Relaxed structures: La2ZrN2S2

In La2ZrN2S2, every Zr atom was replaced by Ti, Sn or Hf. Each began in the structure of La2ZrN2S2, and the atoms and the lattice relaxed within its symmetry.

La2ZrN2S2 (P-6m2), unstable to distortion according to a learned potential, relaxed in r2SCAN (VASP):
{"group": "P-6m2", "cell": {"a": 3.714, "c": 12.074}, "sites": [["La", "2h", "1/3", "2/3", 0.1311], ["N", "1a", 0, 0, 0], ["N", "1f", "2/3", "1/3", 0.5], ["S", "2g", 0, 0, 0.2812], ["Zr", "1b", 0, 0, 0.5]]}

La2ZrN2S2 (P-6m2), unstable to distortion according to a learned potential, relaxed in LDA (GPAW):
{"group": "P-6m2", "cell": {"a": 3.642, "c": 11.871}, "sites": [["La", "2h", "1/3", "2/3", 0.1297], ["N", "1a", 0, 0, 0], ["N", "1f", "2/3", "1/3", 0.5], ["S", "2g", 0, 0, 0.2822], ["Zr", "1b", 0, 0, 0.5]]}

La2TiN2S2 (P-6m2), unstable to distortion according to a learned potential, relaxed in PBE (VASP):
{"group": "P-6m2", "cell": {"a": 3.617, "c": 11.858}, "sites": [["La", "2h", "1/3", "2/3", 0.1339], ["N", "1a", 0, 0, 0], ["N", "1f", "2/3", "1/3", 0.5], ["S", "2g", 0, 0, 0.291], ["Ti", "1b", 0, 0, 0.5]]}

La2SnN2S2 (P-6m2), unstable to distortion according to a learned potential, relaxed in PBE (VASP):
{"group": "P-6m2", "cell": {"a": 3.73, "c": 12.132}, "sites": [["La", "2h", "1/3", "2/3", 0.1305], ["N", "1a", 0, 0, 0], ["N", "1f", "2/3", "1/3", 0.5], ["S", "2g", 0, 0, 0.2788], ["Sn", "1b", 0, 0, 0.5]]}

La2HfN2S2 (P-6m2), unstable to distortion according to a learned potential, relaxed in PBE (VASP):
{"group": "P-6m2", "cell": {"a": 3.701, "c": 12.044}, "sites": [["Hf", "1b", 0, 0, 0.5], ["La", "2h", "1/3", "2/3", 0.1316], ["N", "1a", 0, 0, 0], ["N", "1f", "2/3", "1/3", 0.5], ["S", "2g", 0, 0, 0.2831]]}

La2TiN2S2 (P-6m2), held on the lattice of La2ZrN2S2, relaxed in r2SCAN (VASP):
{"group": "P-6m2", "cell": {"a": 3.714, "c": 12.074}, "sites": [["La", "2h", "1/3", "2/3", 0.1344], ["N", "1a", 0, 0, 0], ["N", "1f", "2/3", "1/3", 0.5], ["S", "2g", 0, 0, 0.2885], ["Ti", "1b", 0, 0, 0.5]]}

La2TiN2S2 (P-6m2), held on the lattice of La2ZrN2S2, relaxed in PBE (VASP):
{"group": "P-6m2", "cell": {"a": 3.722, "c": 12.094}, "sites": [["La", "2h", "1/3", "2/3", 0.1345], ["N", "1a", 0, 0, 0], ["N", "1f", "2/3", "1/3", 0.5], ["S", "2g", 0, 0, 0.2884], ["Ti", "1b", 0, 0, 0.5]]}
